Relaxed crystal structures

Pb2(HF2)(PF6)F2 (P-1), relaxed in r2SCAN+rVV10:
{"group": "P-1", "cell": {"a": 4.527, "b": 4.704, "c": 8.718, "alpha": 86.42, "beta": 76.56, "gamma": 81.92}, "sites": [["Pb", "2i", 0.3288, 0.5304, 0.3093], ["P", "1a", 0, 0, 0], ["H", "1f", 0.5, 0, 0.5], ["F", "2i", 0.073, 0.1007, 0.1599], ["F", "2i", 0.1565, 0.2634, 0.9011], ["F", "2i", 0.2126, 0.5208, 0.5842], ["F", "2i", 0.3252, 0.797, 0.963], ["F", "2i", 0.392, 0.0253, 0.3937]]}

PClF2 (P21/m), relaxed in r2SCAN+rVV10:
{"group": "P2_1/m", "cell": {"a": 4.314, "b": 6.246, "c": 5.874, "beta": 89.17}, "sites": [["P", "2e", 0.4412, 0.25, 0.2475], ["Cl", "2e", 0.2435, 0.25, 0.5721], ["F", "4f", 0.2441, 0.0615, 0.1438]]}

PClF2 (P21/m), relaxed in r2SCAN:
{"group": "P2_1/m", "cell": {"a": 4.491, "b": 6.514, "c": 6.017, "beta": 88.99}, "sites": [["P", "2e", 0.4371, 0.25, 0.2472], ["Cl", "2e", 0.2491, 0.25, 0.5644], ["F", "4f", 0.2489, 0.0689, 0.1462]]}

PSF3 (P-3m1), relaxed in r2SCAN+rVV10:
{"group": "P-3m1", "cell": {"a": 6.463, "c": 5.728}, "sites": [["P", "2d", "1/3", "2/3", 0.2002], ["S", "2d", "1/3", "2/3", 0.8729], ["F", "6i", 0.2119, 0.4238, 0.3262]]}

Si2PF11 (P3m1), relaxed in r2SCAN+rVV10:
{"group": "P3m1", "cell": {"a": 7.43, "c": 4.501}, "sites": [["P", "1a", 0, 0, 0.02], ["F", "3d", 0.1058, 0.8942, 0.8412], ["Si", "1b", "1/3", "2/3", 0.6548], ["F", "1b", "1/3", "2/3", 0.0019], ["F", "3d", 0.4479, 0.5521, 0.541], ["Si", "1c", "2/3", "1/3", 0.3213], ["F", "1c", "2/3", "1/3", 0.6682], ["F", "3d", 0.7811, 0.2189, 0.2063]]}

(BF3)2(PF3) (P3m1), relaxed in r2SCAN+rVV10:
{"group": "P3m1", "cell": {"a": 7.433, "c": 4.164}, "sites": [["P", "1a", 0, 0, 0.06], ["F", "3d", 0.1061, 0.8939, 0.8696], ["B", "1b", "1/3", "2/3", 0.5048], ["F", "3d", 0.4353, 0.5647, 0.5039], ["B", "1c", "2/3", "1/3", 0.1824], ["F", "3d", 0.7685, 0.2315, 0.1818]]}

Si2PF11 (Cm), relaxed in r2SCAN+rVV10:
{"group": "Cm", "cell": {"a": 7.438, "b": 7.529, "c": 8.637, "beta": 117.06}, "sites": [["P", "2a", 0.0213, 0, 0.0107], ["F", "2a", 0.8698, 0, 0.0927], ["F", "4b", 0.9206, 0.1568, 0.8779], ["Si", "2a", 0.2979, 0, 0.6517], ["F", "2a", 0.5323, 0, 0.7555], ["F", "2a", 0.2064, 0, 0.7824], ["F", "4b", 0.2253, 0.1694, 0.5346], ["Si", "2a", 0.6232, 0, 0.318], ["F", "2a", 0.8513, 0, 0.452], ["F", "2a", 0.4891, 0, 0.4141], ["F", "4b", 0.5744, 0.1682, 0.2003]]}

PHF2 (P21/m), relaxed in r2SCAN+rVV10:
{"group": "P2_1/m", "cell": {"a": 4.048, "b": 7.76, "c": 4.085, "beta": 115.65}, "sites": [["P", "2e", 0.2693, 0.25, 0.3969], ["H", "2e", 0.6289, 0.25, 0.6896], ["F", "4f", 0.3413, 0.0956, 0.1773]]}

SiBPF10 (Cm), relaxed in r2SCAN+rVV10:
{"group": "Cm", "cell": {"a": 10.933, "b": 7.973, "c": 4.398, "beta": 90.52}, "sites": [["Si", "2a", 0, 0, 0], ["B", "2a", 0.3266, 0, 0.9707], ["P", "2a", 0.6337, 0, 0.4373], ["F", "2a", 0.2567, 0, 0.7255], ["F", "2a", 0.5164, 0, 0.6514], ["F", "2a", 0.8667, 0, 0.1211], ["F", "2a", 0.9928, 0, 0.6448], ["F", "4b", 0.0718, 0.1588, 0.108], ["F", "4b", 0.2028, 0.3521, 0.6021], ["F", "4b", 0.3588, 0.1427, 0.0973]]}

Si2PF11 (Cm), relaxed in r2SCAN+rVV10:
{"group": "Cm", "cell": {"a": 5.267, "b": 22.215, "c": 4.501, "beta": 125.26}, "sites": [["P", "2a", 0, 0, 0.968], ["F", "2a", 0.3178, 0, 0.3587], ["F", "4b", 0.8435, 0.0531, 0.0421], ["Si", "4b", 0.0145, 0.3333, 0.0156], ["F", "4b", 0.0145, 0.3342, 0.6686], ["F", "4b", 0.3575, 0.3335, 0.361], ["F", "4b", 0.8415, 0.3902, 0.0168], ["F", "4b", 0.8463, 0.2753, 0.0137]]}
